Relaxed structures: C2/m CuAl(001) on Fd-3m Si(100)

3 cells of CuAl(001) on 5 of Si(100), with [130] along [01-3]; the film is strained by +1.8% and −0.4% in the plane and −0.5% along its normal. The learned potential PET-MAD placed the film on the substrate, for up to three pairs of terminations. DFT then relaxed up to 6 Å on each side of the interface, with the rest of the substrate held and the rest of the film rigid, and the same atoms of each slab alone.

The interface (45 Al, 45 Cu, 10 H and 85 Si atoms), relaxed in r2SCAN+rVV10:
185
Lattice="3.8403 7.6806 0 -7.6806 3.8403 0 0 0 53.76" pbc="T T F"
H -1.917 1.659 7.233
H -5.758 5.5 7.233
H -1.917 5.5 7.233
H 1.923 5.5 7.233
H -1.917 9.34 7.233
H -5.766 3.691 8.383
H -1.926 3.691 8.383
H -5.766 7.531 8.383
H -1.926 7.531 8.383
H 1.915 7.531 8.383
Si -1.92 2.223 8.607
Si -5.761 6.063 8.607
Si -1.92 6.063 8.607
Si 1.92 6.063 8.607
Si -1.92 9.904 8.607
Si -0.001 1.895 9.898
Si -3.842 5.736 9.898
Si -0.001 5.736 9.898
Si -3.842 9.576 9.898
Si -0.001 9.576 9.898
Si -3.84 3.818 11.254
Si 0 3.818 11.254
Si -3.84 7.658 11.254
Si 0 7.658 11.254
Si -3.84 11.498 11.254
Si -5.761 3.842 12.61
Si -1.921 3.842 12.61
Si 1.92 3.842 12.61
Si -1.921 7.683 12.61
Si 1.92 7.683 12.61
Si -1.92 1.92 13.965
Si -5.76 5.76 13.965
Si -1.92 5.76 13.965
Si 1.92 5.76 13.965
Si -1.92 9.601 13.965
Si -3.84 1.92 15.322
Si 0 1.92 15.322
Si -3.84 5.76 15.322
Si 0 5.76 15.322
Si -3.84 9.601 15.322
Si 0 0 16.68
Si -3.84 3.84 16.68
Si 0 3.84 16.68
Si -3.84 7.681 16.68
Si 0 7.681 16.68
Si -5.76 3.84 18.038
Si -1.92 3.84 18.038
Si 1.92 3.84 18.038
Si -1.92 7.681 18.038
Si 1.92 7.681 18.038
Si -1.92 1.92 19.396
Si -5.76 5.76 19.396
Si -1.92 5.76 19.396
Si 1.92 5.76 19.396
Si -1.92 9.601 19.396
Si -3.84 1.92 20.753
Si 0 1.92 20.753
Si -3.84 5.76 20.753
Si 0 5.76 20.753
Si -3.84 9.601 20.753
Si 0 0 22.111
Si -3.84 3.84 22.111
Si 0 3.84 22.111
Si -3.84 7.681 22.111
Si 0 7.681 22.111
Si -5.76 3.84 23.469
Si -1.92 3.84 23.469
Si 1.92 3.84 23.469
Si -1.92 7.681 23.469
Si 1.92 7.681 23.469
Si -1.92 1.92 24.827
Si -5.76 5.76 24.827
Si -1.92 5.76 24.827
Si 1.92 5.76 24.827
Si -1.92 9.601 24.827
Si -3.852 9.52 26.143
Si 0.021 1.888 26.219
Si -3.847 1.963 26.152
Si -3.857 5.748 26.22
Si 0.017 5.778 26.172
Si 0.078 3.867 27.541
Si -0.017 7.74 27.47
Si -3.814 11.386 27.496
Si -3.849 3.815 27.593
Si -3.923 7.67 27.586
Si -1.952 7.662 28.82
Si 1.924 7.776 28.818
Si -5.78 3.636 28.929
Si -1.85 3.852 28.865
Si 1.898 3.913 29.074
Si -0.981 1.909 30.081
Si -6.26 5.633 30.081
Si -1.427 5.8 30.214
Si 0.974 6.113 30.184
Si -1.546 9.388 30.341
Cu -3.092 7.457 31.163
Cu 0.658 8.948 31.239
Cu -2.024 3.683 31.277
Cu 2.84 7.425 31.274
Cu 2.255 4.753 31.4
Cu -4.351 5.129 31.443
Al -3.449 9.553 32.4
Al -6.368 4.448 32.53
Al 0.157 4.236 32.594
Al -2.39 5.668 32.714
Al -1.066 8.186 32.708
Al -1.321 1.766 32.767
Al -3.837 3.162 32.966
Al 1.326 6.737 32.987
Al -4.96 6.918 33.078
Cu 3.469 7.584 34.229
Cu 0.571 2.331 34.251
Cu -1.622 3.771 34.295
Cu -0.646 6.184 34.278
Cu -2.839 7.626 34.325
Cu -1.969 10.069 34.258
Al -1.691 1.596 35.627
Cu -3.723 3.078 35.576
Al -5.768 4.519 35.566
Al 0.645 4.492 35.569
Al -2.968 5.444 35.611
Cu -4.985 6.911 35.597
Cu 1.421 6.878 35.584
Al -0.613 8.361 35.6
Al -4.225 9.287 35.554
Cu 0.553 2.356 36.863
Cu -1.653 3.736 36.944
Cu -0.727 6.196 36.863
Cu -2.933 7.576 36.944
Cu 3.468 7.576 36.944
Cu -2.008 10.036 36.863
Al -3.677 3.089 38.161
Al -4.957 6.929 38.161
Al 1.443 6.929 38.161
Al -6.248 4.35 38.387
Al 0.153 4.35 38.387
Al -1.127 8.19 38.387
Al -1.133 1.769 38.611
Al -2.414 5.609 38.611
Al -3.694 9.45 38.611
Cu -4.438 4.962 39.828
Cu 1.962 4.962 39.828
Cu 0.682 8.803 39.828
Cu 1.037 2.503 39.907
Cu -0.243 6.343 39.907
Cu -1.523 10.184 39.907
Al -3.114 3.26 41.147
Al -4.394 7.1 41.147
Al 2.006 7.1 41.147
Cu -1.087 1.8 41.176
Al -6.748 4.182 41.205
Al -0.347 4.182 41.205
Cu -2.367 5.64 41.176
Al -1.627 8.023 41.205
Cu -3.647 9.48 41.176
Cu -4.498 4.931 42.444
Cu 1.903 4.931 42.444
Cu 0.623 8.771 42.444
Cu 0.992 2.495 42.497
Cu -0.288 6.335 42.497
Cu -1.568 10.176 42.497
Al -1.052 1.812 43.681
Al -2.333 5.652 43.681
Al -3.613 9.492 43.681
Al -3.588 3.1 43.939
Al -4.868 6.94 43.939
Al 1.532 6.94 43.939
Al -6.178 4.37 44.177
Al 0.222 4.37 44.177
Al -1.058 8.211 44.177
Cu -1.818 3.689 45.461
Cu -3.937 5.117 45.527
Cu 2.463 5.117 45.527
Cu -3.098 7.53 45.461
Cu 3.302 7.53 45.461
Cu 1.183 8.958 45.527
Al -0.339 2.05 46.487
Al -1.619 5.89 46.487
Al -2.899 9.73 46.487
Cu -6.068 4.409 46.641
Cu 0.332 4.409 46.641
Cu -0.948 8.249 46.641
Al -4.095 2.932 46.667
Al -5.375 6.772 46.667
Al 1.026 6.772 46.667

The strained slab of C2/m CuAl(001) alone (45 Al and 45 Cu atoms), relaxed in r2SCAN+rVV10:
90
Lattice="3.8403 7.6806 0 -7.6806 3.8403 0 0 0 28.8" pbc="T T F"
Cu -2.059 3.548 6.764
Cu -4.2 4.969 6.83
Cu 2.201 4.969 6.83
Cu -3.339 7.389 6.764
Cu 3.061 7.39 6.764
Cu 0.92 8.809 6.829
Al -6.276 4.279 7.842
Al 0.125 4.276 7.843
Al -1.155 8.118 7.843
Al -0.948 1.786 7.927
Al -2.225 5.627 7.923
Al -3.506 9.468 7.923
Al -3.832 2.958 8.262
Al -5.111 6.799 8.263
Al 1.288 6.798 8.262
Cu 0.629 2.313 9.619
Cu -1.588 3.705 9.618
Cu -0.652 6.153 9.619
Cu -2.868 7.546 9.617
Cu 3.533 7.546 9.618
Cu -1.932 9.993 9.619
Al -5.719 4.465 10.847
Al 0.681 4.465 10.847
Al -0.599 8.306 10.847
Al -1.643 1.552 10.879
Cu -3.678 3.01 10.897
Al -2.923 5.392 10.879
Cu 1.443 6.85 10.897
Cu -4.957 6.85 10.897
Al -4.203 9.232 10.879
Cu 0.593 2.309 12.17
Cu -0.687 6.149 12.17
Cu -1.967 9.99 12.17
Cu -1.612 3.689 12.251
Cu -2.892 7.529 12.251
Cu 3.508 7.529 12.251
Al -3.637 3.042 13.467
Al -4.917 6.883 13.467
Al 1.484 6.883 13.467
Al -6.207 4.303 13.694
Al 0.193 4.303 13.694
Al -1.087 8.144 13.694
Al -1.093 1.722 13.918
Al -2.373 5.563 13.918
Al -3.653 9.403 13.918
Cu -4.397 4.915 15.135
Cu 2.003 4.915 15.135
Cu 0.723 8.756 15.135
Cu 1.078 2.456 15.213
Cu -0.202 6.297 15.213
Cu -1.482 10.137 15.213
Cu -1.047 1.753 16.483
Al -3.073 3.213 16.454
Al -6.707 4.136 16.512
Al -0.307 4.136 16.512
Cu -2.327 5.593 16.483
Al -4.354 7.053 16.454
Al 2.047 7.053 16.454
Al -1.587 7.976 16.512
Cu -3.607 9.434 16.483
Cu 1.033 2.448 17.803
Cu -4.457 4.884 17.751
Cu 1.943 4.884 17.751
Cu -0.247 6.289 17.803
Cu 0.663 8.724 17.751
Cu -1.528 10.129 17.803
Al -1.012 1.765 18.987
Al -2.292 5.605 18.987
Al -3.572 9.445 18.987
Al -3.548 3.053 19.246
Al -4.828 6.894 19.246
Al 1.573 6.894 19.246
Al -6.138 4.324 19.484
Al 0.263 4.324 19.484
Al -1.017 8.164 19.484
Cu -1.777 3.643 20.768
Cu -3.896 5.071 20.834
Cu 2.504 5.071 20.834
Cu -3.057 7.483 20.768
Cu 3.343 7.483 20.768
Cu 1.224 8.911 20.834
Al -0.299 2.003 21.794
Al -1.579 5.843 21.794
Al -2.859 9.683 21.794
Cu -6.027 4.362 21.948
Cu 0.373 4.362 21.948
Cu -0.907 8.202 21.948
Al -4.054 2.885 21.974
Al -5.334 6.726 21.974
Al 1.066 6.726 21.974

The interface (45 Al, 45 Cu, 10 H and 85 Si atoms), relaxed in r2SCAN+rVV10:
185
Lattice="3.8403 7.6806 0 -7.6806 3.8403 0 0 0 53.76" pbc="T T F"
H -1.917 1.659 7.229
H -5.758 5.5 7.229
H -1.917 5.5 7.229
H 1.923 5.5 7.229
H -1.917 9.34 7.229
H -5.766 3.691 8.379
H -1.926 3.691 8.379
H -5.766 7.531 8.379
H -1.926 7.531 8.379
H 1.915 7.531 8.379
Si -1.92 2.223 8.602
Si -5.761 6.063 8.602
Si -1.92 6.063 8.602
Si 1.92 6.063 8.602
Si -1.92 9.904 8.602
Si -0.001 1.895 9.894
Si -3.842 5.736 9.894
Si -0.001 5.736 9.894
Si -3.842 9.576 9.894
Si -0.001 9.576 9.894
Si -3.84 3.818 11.25
Si 0 3.818 11.25
Si -3.84 7.658 11.25
Si 0 7.658 11.25
Si -3.84 11.498 11.25
Si -5.761 3.842 12.606
Si -1.921 3.842 12.606
Si 1.92 3.842 12.606
Si -1.921 7.683 12.606
Si 1.92 7.683 12.606
Si -1.92 1.92 13.961
Si -5.76 5.76 13.961
Si -1.92 5.76 13.961
Si 1.92 5.76 13.961
Si -1.92 9.601 13.961
Si -3.84 1.92 15.318
Si 0 1.92 15.318
Si -3.84 5.76 15.318
Si 0 5.76 15.318
Si -3.84 9.601 15.318
Si 0 0 16.676
Si -3.84 3.84 16.676
Si 0 3.84 16.676
Si -3.84 7.681 16.676
Si 0 7.681 16.676
Si -5.76 3.84 18.034
Si -1.92 3.84 18.034
Si 1.92 3.84 18.034
Si -1.92 7.681 18.034
Si 1.92 7.681 18.034
Si -1.92 1.92 19.392
Si -5.76 5.76 19.392
Si -1.92 5.76 19.392
Si 1.92 5.76 19.392
Si -1.92 9.601 19.392
Si -3.84 1.92 20.749
Si 0 1.92 20.749
Si -3.84 5.76 20.749
Si 0 5.76 20.749
Si -3.84 9.601 20.749
Si 0 0 22.107
Si -3.84 3.84 22.107
Si 0 3.84 22.107
Si -3.84 7.681 22.107
Si 0 7.681 22.107
Si -5.76 3.84 23.465
Si -1.92 3.84 23.465
Si 1.92 3.84 23.465
Si -1.92 7.681 23.465
Si 1.92 7.681 23.465
Si -1.92 1.92 24.823
Si -5.76 5.76 24.823
Si -1.92 5.76 24.823
Si 1.92 5.76 24.823
Si -1.92 9.601 24.823
Si 0.019 1.911 26.214
Si 0.01 5.686 26.156
Si -3.861 5.789 26.199
Si -0.016 9.573 26.167
Si -3.83 9.675 26.153
Si -3.919 3.816 27.512
Si 0.007 7.598 27.458
Si -3.916 7.793 27.486
Si -7.588 3.848 27.608
Si 0.032 3.821 27.597
Si -1.958 7.615 28.747
Si -1.98 3.779 28.818
Si 1.935 7.665 28.819
Si 1.932 3.975 28.995
Si -5.707 3.822 29.098
Si -2.696 5.74 29.99
Si -2.495 1.857 30.142
Si -1.076 9.359 30.06
Si -5.139 5.884 30.241
Si 1.47 5.906 30.36
Cu 2.979 7.73 31.076
Cu -1.676 3.849 31.254
Cu -0.729 6.265 31.333
Cu -2.702 7.878 31.296
Cu 0.409 2.244 31.507
Cu -2.402 10.489 31.502
Al -4.438 9.388 32.382
Al -1.845 1.722 32.647
Al 0.46 4.523 32.586
Al -2.984 5.598 32.586
Cu -5.085 7.024 32.551
Al -0.724 8.543 32.63
Cu -3.807 3.228 32.684
Cu 1.228 6.975 32.718
Al -5.694 4.735 32.865
Cu 3.495 7.719 33.664
Cu -3.013 7.768 33.846
Cu -1.715 3.881 33.926
Cu 0.508 2.486 34.047
Cu -0.789 6.327 33.968
Cu -2.035 10.186 34.007
Al -3.88 3.178 35.242
Al -5.138 6.999 35.174
Al 1.216 7.004 35.218
Al -1.302 1.855 35.437
Al -2.57 5.735 35.44
Al -3.928 9.595 35.354
Al -1.317 8.313 35.641
Al -6.463 4.434 35.675
Al -0.005 4.425 35.659
Cu -4.407 5.136 36.892
Cu 1.993 5.136 36.892
Cu 0.713 8.977 36.892
Cu -2.192 3.724 36.971
Cu -3.472 7.564 36.971
Cu 2.929 7.564 36.971
Al -4.445 2.98 38.211
Cu -6.471 4.436 38.24
Cu -0.07 4.436 38.24
Al -5.725 6.82 38.211
Al 0.675 6.82 38.211
Cu -1.35 8.277 38.24
Al -0.811 2.058 38.27
Al -2.092 5.898 38.27
Al -3.372 9.739 38.27
Cu -4.348 5.153 39.507
Cu 2.052 5.153 39.507
Cu 0.772 8.993 39.507
Cu -2.132 3.74 39.588
Cu -3.412 7.58 39.588
Cu 2.988 7.58 39.588
Al -6.525 4.437 40.805
Al -0.124 4.437 40.805
Al -1.405 8.278 40.805
Al -3.945 3.148 41.031
Al -5.225 6.988 41.031
Al 1.175 6.988 41.031
Al -1.367 1.855 41.255
Al -2.648 5.695 41.255
Al -3.928 9.536 41.255
Cu 0.646 2.55 42.472
Cu -4.839 4.984 42.51
Cu 1.562 4.984 42.51
Cu -0.634 6.39 42.472
Cu 0.282 8.824 42.51
Cu -1.914 10.23 42.472
Cu -1.445 1.849 43.76
Al -3.464 3.31 43.826
Al -7.097 4.233 43.787
Al -0.697 4.233 43.787
Cu -2.725 5.689 43.76
Al -4.744 7.15 43.826
Al 1.656 7.15 43.826
Al -1.977 8.073 43.787
Cu -4.006 9.53 43.76
Cu 0.672 2.554 45.089
Cu -4.81 4.994 45.14
Cu 1.59 4.994 45.14
Cu -0.608 6.394 45.089
Cu 0.31 8.834 45.14
Cu -1.888 10.235 45.089
Al -1.421 1.852 46.316
Al -2.702 5.692 46.316
Al -3.982 9.533 46.316
Al -3.884 3.167 46.684
Al -6.673 4.371 46.672
Al -0.273 4.371 46.672
Al -5.164 7.008 46.684
Al 1.237 7.008 46.684
Al -1.553 8.211 46.672

The strained slab of C2/m CuAl(001) alone (45 Al and 45 Cu atoms), relaxed in r2SCAN+rVV10:
90
Lattice="3.8403 7.6806 0 -7.6806 3.8403 0 0 0 28.8" pbc="T T F"
Cu -1.616 3.938 6.747
Cu -2.896 7.778 6.747
Cu 3.504 7.778 6.747
Cu 0.317 2.449 6.774
Cu -0.963 6.289 6.774
Cu -2.243 10.13 6.774
Al -1.87 1.72 7.765
Al -5.857 4.658 7.808
Al 0.543 4.658 7.808
Al -3.15 5.56 7.765
Al -0.737 8.498 7.808
Al -4.43 9.4 7.765
Cu -3.85 3.193 7.954
Cu -5.13 7.033 7.954
Cu 1.27 7.033 7.954
Cu -1.769 3.886 9.248
Cu -3.049 7.727 9.248
Cu 3.352 7.727 9.248
Cu 0.484 2.505 9.287
Cu -0.797 6.345 9.287
Cu -2.077 10.185 9.287
Al -3.919 3.173 10.493
Al -5.199 7.014 10.494
Al 1.201 7.014 10.493
Al -1.371 1.885 10.678
Al -2.651 5.725 10.678
Al -3.931 9.565 10.678
Al -6.436 4.465 10.921
Al -0.036 4.465 10.921
Al -1.316 8.305 10.921
Cu -4.437 5.142 12.175
Cu 1.963 5.142 12.175
Cu 0.683 8.982 12.175
Cu -2.222 3.73 12.254
Cu -3.502 7.57 12.254
Cu 2.899 7.57 12.254
Al -4.475 2.985 13.494
Cu -6.5 4.442 13.523
Cu -0.1 4.442 13.523
Al -5.755 6.826 13.494
Al 0.646 6.826 13.494
Cu -1.38 8.282 13.523
Al -0.841 2.063 13.553
Al -2.121 5.904 13.553
Al -3.401 9.744 13.553
Cu -4.378 5.158 14.79
Cu 2.022 5.158 14.79
Cu 0.742 8.999 14.79
Cu -2.162 3.745 14.871
Cu -3.442 7.586 14.871
Cu 2.958 7.586 14.871
Al -6.555 4.443 16.087
Al -0.154 4.443 16.087
Al -1.434 8.283 16.087
Al -3.975 3.154 16.314
Al -5.255 6.994 16.314
Al 1.146 6.994 16.314
Al -1.397 1.861 16.538
Al -2.677 5.701 16.538
Al -3.957 9.541 16.538
Cu 0.617 2.555 17.755
Cu -4.869 4.989 17.793
Cu 1.532 4.989 17.793
Cu -0.663 6.396 17.755
Cu 0.252 8.83 17.793
Cu -1.944 10.236 17.755
Cu -1.475 1.854 19.043
Cu -2.755 5.695 19.043
Cu -4.035 9.535 19.043
Al -3.494 3.315 19.108
Al -7.127 4.239 19.069
Al -0.727 4.239 19.069
Al -4.774 7.155 19.108
Al 1.626 7.155 19.108
Al -2.007 8.079 19.069
Cu 0.642 2.559 20.372
Cu -4.84 4.999 20.422
Cu 1.56 4.999 20.422
Cu -0.638 6.4 20.372
Cu 0.28 8.839 20.422
Cu -1.918 10.24 20.372
Al -1.451 1.857 21.599
Al -2.731 5.698 21.599
Al -4.012 9.538 21.599
Al -3.913 3.173 21.967
Al -6.703 4.377 21.955
Al -0.303 4.377 21.955
Al -5.194 7.013 21.967
Al 1.207 7.013 21.967
Al -1.583 8.217 21.955

The interface (45 Al, 45 Cu, 10 H and 85 Si atoms), relaxed in r2SCAN+rVV10:
185
Lattice="3.8403 7.6806 0 -7.6806 3.8403 0 0 0 53.76" pbc="T T F"
H -1.917 1.659 6.868
H -5.758 5.5 6.868
H -1.917 5.5 6.868
H 1.923 5.5 6.868
H -1.917 9.34 6.868
H -5.766 3.691 8.018
H -1.926 3.691 8.018
H -5.766 7.531 8.018
H -1.926 7.531 8.018
H 1.915 7.531 8.018
Si -1.92 2.223 8.242
Si -5.761 6.063 8.242
Si -1.92 6.063 8.242
Si 1.92 6.063 8.242
Si -1.92 9.904 8.242
Si -0.001 1.895 9.533
Si -3.842 5.736 9.533
Si -0.001 5.736 9.533
Si -3.842 9.576 9.533
Si -0.001 9.576 9.533
Si -3.84 3.818 10.889
Si 0 3.818 10.889
Si -3.84 7.658 10.889
Si 0 7.658 10.889
Si -3.84 11.498 10.889
Si -5.761 3.842 12.245
Si -1.921 3.842 12.245
Si 1.92 3.842 12.245
Si -1.921 7.683 12.245
Si 1.92 7.683 12.245
Si -1.92 1.92 13.6
Si -5.76 5.76 13.6
Si -1.92 5.76 13.6
Si 1.92 5.76 13.6
Si -1.92 9.601 13.6
Si -3.84 1.92 14.958
Si 0 1.92 14.958
Si -3.84 5.76 14.958
Si 0 5.76 14.958
Si -3.84 9.601 14.958
Si 0 0 16.316
Si -3.84 3.84 16.316
Si 0 3.84 16.316
Si -3.84 7.681 16.316
Si 0 7.681 16.316
Si -5.76 3.84 17.673
Si -1.92 3.84 17.673
Si 1.92 3.84 17.673
Si -1.92 7.681 17.673
Si 1.92 7.681 17.673
Si -1.92 1.92 19.031
Si -5.76 5.76 19.031
Si -1.92 5.76 19.031
Si 1.92 5.76 19.031
Si -1.92 9.601 19.031
Si -3.84 1.92 20.389
Si 0 1.92 20.389
Si -3.84 5.76 20.389
Si 0 5.76 20.389
Si -3.84 9.601 20.389
Si 0 0 21.747
Si -3.84 3.84 21.747
Si 0 3.84 21.747
Si -3.84 7.681 21.747
Si 0 7.681 21.747
Si -5.76 3.84 23.104
Si -1.92 3.84 23.104
Si 1.92 3.84 23.104
Si -1.92 7.681 23.104
Si 1.92 7.681 23.104
Si -1.92 1.92 24.462
Si -5.76 5.76 24.462
Si -1.92 5.76 24.462
Si 1.92 5.76 24.462
Si -1.92 9.601 24.462
Si 0.012 5.685 25.814
Si -3.846 5.834 25.797
Si 0.011 9.54 25.794
Si -3.853 9.671 25.804
Si -0.007 1.92 25.878
Si -3.818 3.85 27.012
Si 0.026 7.583 27.147
Si -3.874 7.79 27.154
Si 0.006 3.83 27.287
Si 3.812 7.68 27.265
Si -5.667 3.805 28.425
Si -1.922 7.702 28.429
Si -2.021 3.906 28.516
Si -5.713 7.734 28.643
Si 1.864 7.651 28.637
Si -1.166 9.589 29.625
Si -5.183 5.689 29.729
Si -2.695 5.853 29.719
Si -2.587 1.991 29.77
Si 1.676 5.786 30.167
Al -0.49 5.274 31.468
Al -6.912 5.219 31.595
Cu -4.013 10.511 31.734
Cu -1.376 2.827 31.751
Al -1.968 9.017 31.832
Cu -2.587 6.607 31.929
Al -4.591 8.09 31.859
Al 1.77 8.2 31.905
Al -3.345 4.289 32.032
Cu 0.696 3.52 32.94
Cu -5.701 3.52 33.043
Cu 1.616 5.955 33.015
Cu -0.528 7.375 33.04
Cu -4.771 5.967 33.121
Cu -3.504 2.128 33.169
Al -1.482 2.771 34.294
Al -4.035 10.431 34.266
Al -2.779 6.607 34.368
Al -0.227 5.335 34.455
Al -6.607 5.351 34.501
Al -1.465 9.192 34.576
Al -5.33 7.911 34.784
Al 1.097 7.923 34.823
Al -4.048 4.059 34.867
Cu -0.716 0.901 35.998
Cu 0.207 3.352 36.037
Cu -1.987 4.744 36.008
Cu -3.297 8.579 36.006
Cu -6.218 3.344 36.06
Cu -1.054 7.176 36.055
Al -2.052 2.59 37.33
Al -3.332 6.43 37.33
Al 3.068 6.43 37.33
Cu -4.078 4.046 37.359
Al -6.099 5.508 37.388
Al 0.301 5.508 37.388
Cu -5.358 7.887 37.359
Cu 1.042 7.887 37.359
Al -0.979 9.349 37.388
Cu -0.676 0.923 38.626
Cu -1.956 4.763 38.626
Cu -3.236 8.603 38.626
Cu -6.14 3.35 38.706
Cu 0.261 3.35 38.706
Cu -1.02 7.19 38.706
Al -4.132 4.047 39.923
Al -5.412 7.888 39.923
Al 0.988 7.888 39.923
Al -1.552 2.758 40.149
Al -2.832 6.598 40.149
Al -4.112 10.439 40.149
Al -6.655 5.306 40.373
Al -0.255 5.306 40.373
Al -1.535 9.146 40.373
Cu -3.367 2.162 41.59
Cu -4.647 6.003 41.59
Cu 1.753 6.002 41.59
Cu -1.152 0.75 41.669
Cu -2.432 4.59 41.669
Cu -3.712 8.431 41.669
Al -4.702 3.844 42.912
Al 1.698 3.844 42.912
Cu -6.714 5.303 42.922
Cu -0.314 5.303 42.922
Al 0.418 7.684 42.912
Cu -1.594 9.143 42.922
Al -1.042 2.926 42.974
Al -2.322 6.766 42.974
Al -3.603 10.607 42.974
Cu -1.14 0.762 44.187
Cu -3.329 2.165 44.173
Cu -2.42 4.602 44.187
Cu -4.609 6.005 44.173
Cu 1.792 6.005 44.173
Cu -3.7 8.443 44.187
Al -6.845 5.26 45.484
Al -0.445 5.26 45.484
Al -1.725 9.1 45.484
Al -4.027 4.066 45.836
Al -5.307 7.906 45.836
Al 1.094 7.906 45.836
Al -1.631 2.731 45.928
Al -2.912 6.571 45.928
Al -4.192 10.411 45.928
Cu -5.982 3.414 46.946
Cu 0.419 3.414 46.946
Cu -0.861 7.254 46.946
Cu -3.803 2.006 47.014
Cu -5.083 5.847 47.014
Cu 1.318 5.847 47.014

The strained slab of C2/m CuAl(001) alone (45 Al and 45 Cu atoms), relaxed in r2SCAN+rVV10:
90
Lattice="3.8403 7.6806 0 -7.6806 3.8403 0 0 0 28.8" pbc="T T F"
Al 0.57 1.346 6.761
Cu -1.408 2.821 6.793
Al -0.71 5.187 6.761
Cu -2.688 6.661 6.793
Al -1.99 9.027 6.761
Cu -3.968 10.501 6.793
Al -3.369 4.3 6.924
Al -4.649 8.141 6.925
Al 1.751 8.141 6.925
Cu -5.69 3.526 7.889
Cu 0.71 3.527 7.889
Cu -0.57 7.367 7.889
Cu -3.54 2.11 7.974
Cu -4.82 5.95 7.974
Cu 1.581 5.95 7.974
Al -1.514 2.784 9.265
Al -2.794 6.625 9.265
Al -4.074 10.466 9.265
Al -6.615 5.352 9.495
Al -0.215 5.352 9.494
Al -1.495 9.192 9.494
Al -4.074 4.065 9.766
Al -5.355 7.906 9.766
Al 1.046 7.905 9.766
Cu -0.751 0.906 10.975
Cu -6.23 3.347 11.03
Cu 0.17 3.347 11.03
Cu -2.031 4.746 10.975
Cu -1.11 7.187 11.03
Cu -3.311 8.586 10.975
Al -2.073 2.599 12.29
Cu -4.098 4.055 12.319
Al -6.12 5.517 12.349
Al 0.281 5.517 12.349
Al -3.353 6.439 12.29
Al 3.048 6.439 12.29
Cu -5.378 7.895 12.319
Cu 1.022 7.895 12.319
Al -0.999 9.357 12.349
Cu -0.696 0.932 13.586
Cu -1.976 4.772 13.586
Cu -3.256 8.612 13.586
Cu -6.16 3.359 13.667
Cu 0.24 3.359 13.667
Cu -1.04 7.199 13.667
Al -4.152 4.056 14.883
Al -5.432 7.896 14.883
Al 0.968 7.896 14.883
Al -1.572 2.767 15.11
Al -2.853 6.607 15.11
Al -4.133 10.448 15.11
Al -6.675 5.314 15.334
Al -0.275 5.314 15.334
Al -1.555 9.155 15.334
Cu -1.172 0.759 16.629
Cu -3.387 2.171 16.55
Cu -2.452 4.599 16.629
Cu -4.667 6.011 16.55
Cu 1.733 6.011 16.55
Cu -3.732 8.439 16.629
Al -1.063 2.935 17.934
Al -4.723 3.853 17.872
Al 1.678 3.853 17.872
Cu -6.735 5.312 17.882
Cu -0.334 5.312 17.882
Al -2.343 6.775 17.934
Al 0.398 7.693 17.872
Cu -1.614 9.152 17.882
Al -3.623 10.615 17.934
Cu -1.16 0.771 19.148
Cu -3.349 2.174 19.134
Cu -2.44 4.611 19.148
Cu -4.629 6.014 19.134
Cu 1.771 6.014 19.134
Cu -3.72 8.451 19.148
Al -6.866 5.269 20.445
Al -0.465 5.269 20.445
Al -1.745 9.109 20.445
Al -4.047 4.075 20.797
Al -5.327 7.915 20.797
Al 1.073 7.915 20.797
Al -1.652 2.739 20.888
Al -2.932 6.58 20.888
Al -4.212 10.42 20.888
Cu -6.002 3.423 21.907
Cu 0.399 3.423 21.907
Cu -0.882 7.263 21.907
Cu -3.823 2.015 21.974
Cu -5.103 5.856 21.974
Cu 1.297 5.856 21.974
